Crystal record: Ra2BiSb3O12 (C2)

This crystal was derived from RaAs2O6 (P-31m; itself a constructed crystal) by replacing As by Bi, then replacing 75% of the Bi by Sb in an ordered pattern.

Method
Structure relaxed by r2SCAN in the program VASP. Also run on that structure: the hybrid HSE06 (VASP). Relaxed separately: PBEsol (VASP).

Computing times, on virtual CPUs of a shared Intel Xeon server
Method | k-points | One run
r2SCAN (VASP) | 5×5×5 | 4.7 min on 12 CPUs
PBEsol (VASP) | 5×5×5 | 3.7 min on 8 CPUs
OFR2 (VASP) | 5×5×5 | 4.9 min on 4 CPUs
HSE06 (VASP) | 3×3×3 | 18 min on 16 CPUs
One run is the wall time to compute the 18-atom cell from scratch, at fixed geometry with those k-points, plus any analysis of its bands, orbitals and charges, which differs between methods.

Spin-orbit coupling is left out of the properties listed below, though the crystal holds Bi, Ra and Sb.

Structure
The crystal is monoclinic (C2). Its primitive cell in POSCAR format:
Ra2BiSb3O12
1.0
4.6825 2.7034 0.0026
-0.0034 5.4182 5.9813
0.0081 -5.4154 5.9787
O Sb Bi Ra
12 3 1 2
Direct
0.3798 0.163 0.1404
0.3887 0.6534 0.6603
0.5976 0.3596 0.337
0.6181 0.8397 0.8466
0.6111 0.3523 0.9613
0.6082 0.8403 0.4646
0.3847 0.653 0.034
0.3827 0.1466 0.5489
0.9963 0.466 0.847
0.0196 0.9511 0.3534
0.9979 0.5387 0.1477
0.0161 0.0354 0.6597
0.6675 0.5825 0.9175
0.3274 0.4226 0.0774
0.3395 0.9105 0.5895
0.6653 0.0847 0.4153
0.9946 0.0004 0.9998
0.0048 0.5002 0.4996

Properties
Property | r2SCAN | HSE06 | PBEsol
Band gap (eV) | 2.52 | 3.50 | 2.00
Formation energy (eV/atom) | −1.959 | n/a | −1.844
Volume per atom (Å³) | 16.86 | n/a | 16.75
Harmonic-mean electron mass (m_e) | 0.538 | n/a | 0.481

In r2SCAN the gap is indirect; the valence edge is mainly O p; the conduction edge is mainly O p and Bi s.

Stability
At 0 K, the machine-learned potential PET-MAD-S 1.6 finds no imaginary vibration in a supercell of 36 atoms. Its r2SCAN energy of mixing from RaBi2O6 and RaSb2O6 in the P-31m structure is +3 meV/atom.